Relaxed structures from a DFT study of interstitial Al at the Frank partial of interstitial type in Si (Fd-3m)

They can include metastable forms and reference structures, such as a clean host or a free molecule. Learned potentials proposed many of the starting structures, and made any amorphous part.

The defect in the dipole's cell (AlSi624, charge +1), relaxed in r2SCAN:
625
Lattice="20.0514 -20.3168 -0.0005 20.2121 20.3168 -0.0013 0 0 15.3992" pbc="T T T"
Si 25.358 -12.404 0.017
Si 25.369 -10.064 0.048
Si 18.645 -9.76 0.023
Si 14.135 -9.132 0.015
Si 20.892 -9.025 0.036
Si 14.14 -6.748 0.049
Si 30.128 4.339 0.022
Si 25.575 6.792 0.048
Si 18.802 9.021 0.035
Si 25.588 9.187 0.009
Si 21.049 9.772 0.019
Si 14.324 10.052 0.048
Si 14.335 12.396 0.007
Si 27.655 -9.543 0.087
Si 27.645 -7.166 0.089
Si 20.903 -6.679 0.071
Si 29.916 -6.609 0.087
Si 23.178 -6.015 0.081
Si 16.375 -5.887 0.067
Si 29.938 -4.223 0.077
Si 23.2 -3.651 0.112
Si 16.383 -3.51 0.114
Si 25.476 -2.975 0.112
Si 11.798 -2.804 0.123
Si 18.661 -2.735 0.118
Si 21.049 2.749 0.121
Si 23.333 3.53 0.113
Si 16.458 3.603 0.133
Si 23.342 5.912 0.067
Si 16.501 5.979 0.092
Si 9.781 6.554 0.123
Si 18.78 6.669 0.074
Si 12.046 7.132 0.108
Si 12.043 9.511 0.083
Si 25.334 -0.56 0.247
Al 27.713 -0.534 0.193
Si 18.709 -0.364 0.182
Si 20.985 0.378 0.176
Si 14.17 2.893 0.161
Si 28.105 3.061 0.179
Si 9.761 4.16 0.173
Si 14.173 0.474 0.275
Si 11.912 -0.292 0.426
Si 29.53 1.131 0.773
Si 8.292 -1.333 1.476
Si 6.004 -1.132 1.603
Si 33.655 1.171 1.573
Si 35.781 -1.924 1.735
Si 33.654 -1.088 1.667
Si 5.947 1.128 1.66
Si 3.836 1.956 1.746
Si 37.795 1.987 1.745
Si 22.074 18.352 1.739
Si 19.731 -19.144 1.759
Si 6.381 -4.757 1.848
Si 8.5 -3.626 1.847
Si 22.124 16.01 1.84
Si 19.925 19.162 1.758
Si 24.12 -16.063 1.875
Si 17.567 -15.987 1.854
Si 19.762 -15.199 1.865
Si 26.445 -13.258 1.941
Si 13.128 -13.104 1.905
Si 19.76 -12.868 1.906
Si 15.306 -12.177 1.911
Si 21.995 -12.144 1.922
Si 15.292 -9.831 1.941
Si 10.814 -9.547 1.91
Si 10.855 -7.172 1.9
Si 33.32 -4.733 1.88
Si 35.611 -4.233 1.86
Si 6.364 4.735 1.9
Si 33.412 4.911 1.902
Si 28.849 7.256 1.924
Si 22.2 9.033 1.947
Si 28.887 9.63 1.913
Si 24.427 9.894 1.93
Si 17.704 12.155 1.913
Si 24.431 12.252 1.892
Si 19.938 12.886 1.898
Si 26.611 13.236 1.876
Si 13.249 13.256 1.929
Si 19.93 15.218 1.855
Si 28.742 -10.452 2.016
Si 22.015 -9.808 1.959
Si 24.293 -9.185 1.976
Si 17.518 -8.997 1.954
Si 31.002 -7.513 2.005
Si 24.312 -6.82 2.004
Si 17.524 -6.64 1.99
Si 26.6 -6.204 2.017
Si 12.979 -6.017 1.978
Si 19.784 -5.877 2.002
Si 26.625 -3.786 2.04
Si 12.966 -3.584 2.038
Si 19.812 -3.514 2.039
Si 28.921 -3.15 2.026
Si 22.1 -2.791 2.048
Si 15.228 -2.731 2.047
Si 31.462 1.67 1.962
Si 24.499 2.749 2.034
Si 19.894 3.53 2.042
Si 31.277 3.941 2.025
Si 19.925 5.894 2.002
Si 26.73 6.076 1.985
Si 13.114 6.201 2.036
Si 22.187 6.67 1.987
Si 15.393 6.824 2.013
Si 8.697 7.487 2.033
Si 15.414 9.187 1.975
Si 17.687 9.819 1.956
Si 10.958 10.427 2.011
Si 22.111 -0.411 2.116
Si 17.57 0.424 2.115
Si 17.603 2.799 2.06
Si 10.795 3.154 2.132
Si 26.764 3.638 2.058
Si 13.075 3.796 2.076
Si 15.304 -0.338 2.171
Si 24.372 0.353 2.177
Si 10.873 0.719 2.426
Si 29.012 -0.66 2.512
Si 8.82 -0.065 3.339
Si 5.024 -1.921 3.55
Si 34.633 1.958 3.545
Si 30.99 0.105 3.593
Si 7.146 1.597 3.581
Si 20.749 -18.34 3.687
Si 32.603 -1.586 3.661
Si 2.868 -1.156 3.654
Si 36.809 -1.135 3.663
Si 2.834 1.156 3.67
Si 36.788 1.18 3.66
Si 18.901 18.36 3.68
Si 20.835 -15.999 3.785
Si 23.052 -15.263 3.802
Si 16.501 -15.213 3.798
Si 16.448 -12.89 3.831
Si 23.084 -12.95 3.843
Si 18.659 -12.089 3.838
Si 11.959 -10.192 3.842
Si 9.706 -6.522 3.815
Si 5.176 -4.209 3.764
Si 9.723 -4.136 3.796
Si 32.254 -3.871 3.81
Si 7.448 3.879 3.821
Si 34.552 4.25 3.806
Si 32.136 7.768 3.832
Si 27.739 10.278 3.839
Si 21.051 12.113 3.826
Si 27.781 12.638 3.809
Si 23.263 12.923 3.813
Si 16.613 12.962 3.832
Si 23.222 15.245 3.77
Si 16.636 15.279 3.787
Si 18.852 16.016 3.774
Si 25.363 -12.395 3.866
Si 25.378 -10.052 3.898
Si 18.659 -9.748 3.874
Si 27.663 -9.525 3.935
Si 14.124 -9.14 3.869
Si 20.907 -9.005 3.887
Si 27.658 -7.14 3.942
Si 14.135 -6.753 3.902
Si 20.928 -6.654 3.921
Si 29.92 -6.555 3.931
Si 23.209 -5.968 3.933
Si 16.371 -5.889 3.919
Si 29.948 4.299 3.902
Si 23.339 5.916 3.917
Si 16.502 5.978 3.941
Si 18.781 6.669 3.923
Si 29.974 6.661 3.874
Si 25.568 6.806 3.906
Si 18.803 9.02 3.883
Si 25.584 9.198 3.863
Si 12.043 9.514 3.932
Si 21.051 9.771 3.868
Si 14.325 10.052 3.896
Si 14.337 12.397 3.855
Si 29.938 -4.144 3.962
Si 23.251 -3.591 3.966
Si 16.381 -3.511 3.965
Si 25.541 -2.881 3.984
Si 11.797 -2.804 3.973
Si 18.66 -2.735 3.969
Si 18.704 -0.364 4.035
Si 20.977 0.379 4.032
Si 21.051 2.751 3.968
Si 14.171 2.891 4.009
Si 27.918 2.886 3.998
Si 23.337 3.533 3.959
Si 16.458 3.603 3.982
Si 9.761 4.159 4.023
Si 9.781 6.554 3.973
Si 12.046 7.133 3.957
Si 25.545 -0.458 4.098
Si 14.173 0.473 4.123
Si 11.911 -0.292 4.275
Si 27.802 0.365 4.254
Si 8.288 -1.333 5.327
Si 6 -1.132 5.454
Si 5.943 1.128 5.51
Si 33.704 1.168 5.483
Si 31.419 1.396 5.507
Si 19.736 -19.146 5.607
Si 35.873 -1.945 5.619
Si 33.781 -1.094 5.582
Si 3.832 1.956 5.597
Si 37.803 1.987 5.596
Si 22.069 18.351 5.586
Si 19.919 19.16 5.605
Si 24.12 -16.063 5.724
Si 17.582 -15.988 5.713
Si 19.773 -15.199 5.72
Si 13.095 -13.179 5.745
Si 6.379 -4.754 5.7
Si 33.334 -4.737 5.735
Si 35.627 -4.244 5.715
Si 8.498 -3.625 5.698
Si 6.365 4.736 5.748
Si 33.33 4.813 5.726
Si 24.429 12.254 5.745
Si 19.939 12.884 5.746
Si 26.609 13.239 5.73
Si 19.932 15.217 5.703
Si 22.125 16.01 5.689
Si 26.446 -13.256 5.789
Si 19.765 -12.867 5.758
Si 15.278 -12.213 5.757
Si 21.998 -12.142 5.772
Si 15.281 -9.857 5.788
Si 22.017 -9.807 5.808
Si 10.81 -9.542 5.765
Si 24.293 -9.183 5.825
Si 17.509 -9.008 5.801
Si 31.004 -7.495 5.847
Si 10.854 -7.17 5.752
Si 17.522 -6.648 5.838
Si 12.977 -6.015 5.83
Si 19.785 -5.878 5.849
Si 31.204 3.704 5.755
Si 26.722 6.076 5.839
Si 22.186 6.67 5.839
Si 28.823 7.281 5.796
Si 22.199 9.033 5.798
Si 15.416 9.186 5.823
Si 28.879 9.647 5.776
Si 17.689 9.818 5.804
Si 24.424 9.897 5.786
Si 17.706 12.155 5.76
Si 13.256 13.254 5.78
Si 28.745 -10.448 5.862
Si 24.312 -6.819 5.854
Si 26.593 -6.204 5.87
Si 26.629 -3.793 5.898
Si 12.964 -3.583 5.889
Si 19.816 -3.515 5.886
Si 28.905 -3.141 5.928
Si 22.105 -2.786 5.896
Si 15.226 -2.73 5.897
Si 17.604 2.799 5.909
Si 24.479 2.755 5.899
Si 19.895 3.531 5.891
Si 26.732 3.637 5.909
Si 13.076 3.792 5.924
Si 19.923 5.894 5.852
Si 13.116 6.195 5.882
Si 15.395 6.823 5.862
Si 8.699 7.49 5.881
Si 10.958 10.438 5.852
Si 22.133 -0.409 5.951
Si 15.3 -0.337 6.022
Si 17.565 0.424 5.965
Si 24.405 0.356 5.998
Si 10.796 3.152 5.981
Si 28.827 -0.695 6.243
Si 10.872 0.718 6.275
Si 8.819 -0.064 7.188
Si 30.845 0.068 7.279
Si 5.018 -1.919 7.401
Si 7.145 1.597 7.429
Si 34.672 1.959 7.43
Si 20.743 -18.343 7.542
Si 32.534 -1.583 7.468
Si 2.859 -1.157 7.505
Si 36.854 -1.138 7.545
Si 2.829 1.155 7.521
Si 36.818 1.176 7.522
Si 18.934 18.354 7.549
Si 20.84 -16.002 7.638
Si 16.482 -15.215 7.638
Si 5.174 -4.207 7.615
Si 9.722 -4.135 7.647
Si 34.527 4.247 7.639
Si 23.221 15.246 7.622
Si 16.646 15.269 7.641
Si 18.86 16.011 7.626
Si 23.055 -15.265 7.654
Si 23.083 -12.952 7.693
Si 16.442 -12.894 7.675
Si 25.362 -12.399 7.715
Si 18.653 -12.092 7.685
Si 11.959 -10.211 7.685
Si 25.376 -10.056 7.746
Si 18.654 -9.753 7.722
Si 14.121 -9.151 7.715
Si 20.902 -9.009 7.735
Si 14.134 -6.761 7.748
Si 9.703 -6.521 7.666
Si 32.254 -3.876 7.654
Si 7.447 3.878 7.669
Si 29.968 4.202 7.689
Si 29.991 6.591 7.686
Si 32.129 7.743 7.669
Si 18.803 9.021 7.734
Si 25.581 9.193 7.718
Si 21.051 9.771 7.72
Si 14.328 10.048 7.744
Si 27.731 10.284 7.697
Si 21.05 12.112 7.677
Si 14.342 12.392 7.705
Si 27.777 12.642 7.665
Si 23.261 12.924 7.666
Si 16.619 12.955 7.684
Si 27.661 -9.532 7.783
Si 27.657 -7.151 7.787
Si 20.923 -6.659 7.769
Si 29.921 -6.574 7.784
Si 23.202 -5.975 7.782
Si 16.369 -5.893 7.766
Si 29.942 -4.174 7.808
Si 23.242 -3.599 7.816
Si 16.38 -3.514 7.812
Si 25.527 -2.891 7.832
Si 11.796 -2.803 7.824
Si 18.659 -2.737 7.815
Si 21.043 2.751 7.822
Si 27.906 2.837 7.83
Si 23.322 3.533 7.819
Si 16.461 3.603 7.833
Si 23.334 5.915 7.772
Si 16.503 5.978 7.791
Si 9.781 6.551 7.819
Si 18.782 6.669 7.775
Si 25.564 6.798 7.762
Si 12.048 7.125 7.798
Si 12.047 9.501 7.767
Si 18.707 -0.365 7.876
Si 20.982 0.378 7.867
Si 14.172 2.893 7.86
Si 9.76 4.157 7.871
Si 25.514 -0.468 7.951
Si 14.171 0.474 7.974
Si 11.91 -0.292 8.125
Si 27.77 0.308 8.079
Si 8.288 -1.331 9.176
Si 31.381 1.372 9.207
Si 6 -1.132 9.303
Si 33.668 1.155 9.317
Si 33.72 -1.109 9.402
Si 5.944 1.129 9.36
Si 3.832 1.953 9.446
Si 22.077 18.352 9.449
Si 19.737 -19.147 9.47
Si 8.497 -3.623 9.549
Si 35.829 -1.945 9.457
Si 37.803 1.984 9.464
Si 22.126 16.01 9.542
Si 19.929 19.159 9.475
Si 24.12 -16.066 9.575
Si 17.57 -15.99 9.555
Si 19.764 -15.202 9.565
Si 26.443 -13.262 9.638
Si 13.089 -13.189 9.587
Si 19.759 -12.872 9.604
Si 15.272 -12.219 9.602
Si 21.992 -12.149 9.62
Si 15.276 -9.863 9.635
Si 10.81 -9.556 9.607
Si 17.504 -9.014 9.649
Si 10.854 -7.179 9.598
Si 6.377 -4.751 9.553
Si 33.337 -4.743 9.578
Si 35.627 -4.249 9.561
Si 31.201 3.671 9.578
Si 6.364 4.731 9.598
Si 33.318 4.802 9.567
Si 28.842 7.232 9.618
Si 28.887 9.612 9.611
Si 24.424 9.894 9.639
Si 17.707 12.153 9.615
Si 24.429 12.253 9.597
Si 19.939 12.884 9.599
Si 13.256 13.246 9.626
Si 26.606 13.243 9.582
Si 19.934 15.215 9.557
Si 28.743 -10.462 9.708
Si 22.01 -9.815 9.656
Si 24.286 -9.195 9.672
Si 31.015 -7.556 9.669
Si 24.303 -6.833 9.7
Si 17.516 -6.654 9.686
Si 26.585 -6.226 9.715
Si 12.977 -6.021 9.676
Si 19.777 -5.885 9.697
Si 26.62 -3.819 9.737
Si 12.965 -3.586 9.737
Si 19.805 -3.522 9.734
Si 22.09 -2.796 9.742
Si 15.226 -2.732 9.745
Si 19.898 3.53 9.748
Si 19.924 5.894 9.706
Si 26.73 6.048 9.685
Si 13.114 6.2 9.733
Si 22.188 6.668 9.695
Si 15.394 6.822 9.712
Si 8.696 7.48 9.729
Si 22.199 9.032 9.652
Si 15.415 9.184 9.673
Si 17.688 9.817 9.656
Si 10.965 10.398 9.689
Si 28.902 -3.187 9.761
Si 22.104 -0.419 9.798
Si 24.361 0.341 9.838
Si 17.568 0.423 9.81
Si 24.476 2.741 9.75
Si 17.606 2.799 9.763
Si 10.795 3.153 9.831
Si 26.738 3.601 9.75
Si 13.075 3.796 9.774
Si 15.302 -0.338 9.869
Si 28.812 -0.731 10.04
Si 10.873 0.719 10.125
Si 8.82 -0.064 11.038
Si 30.826 0.095 11.031
Si 5.027 -1.918 11.254
Si 32.487 -1.584 11.305
Si 7.146 1.597 11.279
Si 34.62 1.946 11.275
Si 20.751 -18.343 11.395
Si 2.872 -1.155 11.361
Si 36.809 -1.141 11.39
Si 2.837 1.156 11.374
Si 36.778 1.173 11.372
Si 18.901 18.357 11.4
Si 20.831 -16.003 11.486
Si 23.048 -15.27 11.502
Si 16.477 -15.22 11.482
Si 23.076 -12.959 11.542
Si 16.436 -12.899 11.52
Si 18.648 -12.099 11.532
Si 11.959 -10.212 11.531
Si 9.705 -6.524 11.511
Si 5.174 -4.205 11.468
Si 9.724 -4.136 11.494
Si 32.246 -3.89 11.492
Si 7.447 3.879 11.521
Si 29.982 4.179 11.528
Si 34.523 4.24 11.476
Si 30 6.576 11.526
Si 32.131 7.742 11.512
Si 27.741 10.268 11.533
Si 21.05 12.113 11.529
Si 27.783 12.631 11.507
Si 23.26 12.925 11.516
Si 16.614 12.957 11.536
Si 23.221 15.246 11.473
Si 16.643 15.272 11.492
Si 18.856 16.013 11.477
Si 25.355 -12.411 11.563
Si 25.365 -10.073 11.593
Si 18.648 -9.759 11.569
Si 27.651 -9.557 11.629
Si 14.12 -9.152 11.562
Si 20.895 -9.019 11.583
Si 27.644 -7.185 11.63
Si 14.133 -6.761 11.597
Si 20.911 -6.67 11.617
Si 29.928 -6.676 11.593
Si 23.188 -5.995 11.628
Si 16.368 -5.894 11.615
Si 29.956 -4.324 11.572
Si 23.345 5.909 11.625
Si 16.501 5.978 11.642
Si 18.78 6.669 11.626
Si 25.58 6.786 11.61
Si 18.801 9.02 11.586
Si 25.588 9.184 11.566
Si 12.044 9.506 11.627
Si 21.049 9.772 11.571
Si 14.326 10.046 11.595
Si 14.339 12.389 11.554
Si 23.222 -3.621 11.66
Si 16.378 -3.516 11.662
Si 25.507 -2.937 11.67
Si 11.798 -2.804 11.672
Si 18.655 -2.739 11.665
Si 18.699 -0.367 11.727
Si 20.969 0.376 11.717
Si 21.056 2.748 11.679
Si 27.925 2.792 11.672
Si 14.17 2.893 11.71
Si 23.348 3.526 11.681
Si 16.458 3.603 11.683
Si 9.76 4.158 11.722
Si 9.781 6.552 11.671
Si 12.046 7.129 11.655
Si 25.461 -0.515 11.772
Si 27.699 0.228 11.847
Si 14.174 0.474 11.823
Si 11.912 -0.292 11.974
Si 8.295 -1.333 13.027
Si 31.316 1.374 13.014
Si 6.007 -1.131 13.155
Si 5.948 1.129 13.212
Si 33.611 1.155 13.169
Si 19.732 -19.146 13.313
Si 35.787 -1.937 13.313
Si 33.663 -1.107 13.253
Si 3.837 1.955 13.298
Si 37.796 1.983 13.3
Si 22.073 18.352 13.293
Si 19.923 19.16 13.314
Si 24.119 -16.064 13.425
Si 17.561 -15.992 13.403
Si 19.756 -15.207 13.416
Si 13.094 -13.179 13.432
Si 15.277 -12.216 13.449
Si 10.855 -7.175 13.445
Si 6.381 -4.757 13.399
Si 33.331 -4.747 13.417
Si 35.619 -4.245 13.41
Si 8.5 -3.626 13.397
Si 31.218 3.68 13.435
Si 6.363 4.734 13.449
Si 33.329 4.811 13.405
Si 24.431 12.252 13.443
Si 19.937 12.885 13.449
Si 26.611 13.236 13.427
Si 19.93 15.217 13.407
Si 22.123 16.011 13.392
Si 26.443 -13.26 13.49
Si 19.75 -12.879 13.454
Si 21.983 -12.162 13.47
Si 15.278 -9.859 13.484
Si 21.995 -9.832 13.506
Si 10.814 -9.55 13.453
Si 24.267 -9.225 13.521
Si 17.506 -9.014 13.499
Si 31.005 -7.53 13.544
Si 24.271 -6.873 13.548
Si 17.516 -6.653 13.536
Si 12.979 -6.018 13.525
Si 19.777 -5.887 13.547
Si 28.878 -3.464 13.486
Si 28.774 -1.144 13.532
Si 26.751 6.044 13.539
Si 22.187 6.669 13.539
Si 28.861 7.236 13.462
Si 22.2 9.032 13.499
Si 15.413 9.186 13.525
Si 28.892 9.616 13.456
Si 17.687 9.819 13.507
Si 24.426 9.894 13.482
Si 17.704 12.155 13.465
Si 13.25 13.244 13.474
Si 28.741 -10.457 13.563
Si 26.546 -6.288 13.559
Si 26.569 -3.908 13.571
Si 12.966 -3.584 13.587
Si 19.803 -3.524 13.584
Si 22.089 -2.802 13.59
Si 15.227 -2.731 13.596
Si 22.096 -0.421 13.644
Si 24.517 2.73 13.618
Si 17.603 2.799 13.61
Si 19.893 3.53 13.593
Si 26.808 3.588 13.603
Si 13.075 3.796 13.625
Si 19.924 5.893 13.553
Si 13.113 6.2 13.586
Si 15.393 6.823 13.563
Si 8.696 7.483 13.581
Si 10.959 10.416 13.556
Si 15.303 -0.337 13.721
Si 24.355 0.328 13.672
Si 17.569 0.423 13.664
Si 10.795 3.154 13.682
Si 10.875 0.719 13.975
Si 30.591 -0.177 14.562
Si 8.824 -0.065 14.889
Si 5.026 -1.921 15.1
Si 7.15 1.597 15.13
Si 34.626 1.975 15.082
Si 20.748 -18.342 15.24
Si 32.422 -1.589 15.159
Si 2.869 -1.156 15.206
Si 36.813 -1.135 15.223
Si 2.834 1.156 15.222
Si 36.778 1.18 15.21
Si 18.903 18.359 15.241
Si 20.833 -16.001 15.335
Si 16.474 -15.215 15.335
Si 5.176 -4.208 15.314
Si 9.725 -4.138 15.345
Si 32.244 -3.896 15.334
Si 34.513 4.262 15.332
Si 23.222 15.246 15.321
Si 16.635 15.277 15.343
Si 18.85 16.015 15.326
Si 23.05 -15.267 15.353
Si 23.078 -12.955 15.393
Si 16.436 -12.893 15.373
Si 18.648 -12.098 15.384
Si 11.974 -10.174 15.382
Si 9.707 -6.526 15.362
Si 7.447 3.88 15.371
Si 30.051 6.688 15.391
Si 32.177 7.795 15.369
Si 27.743 10.267 15.381
Si 21.051 12.113 15.377
Si 27.784 12.631 15.355
Si 23.262 12.924 15.363
Si 16.612 12.962 15.386
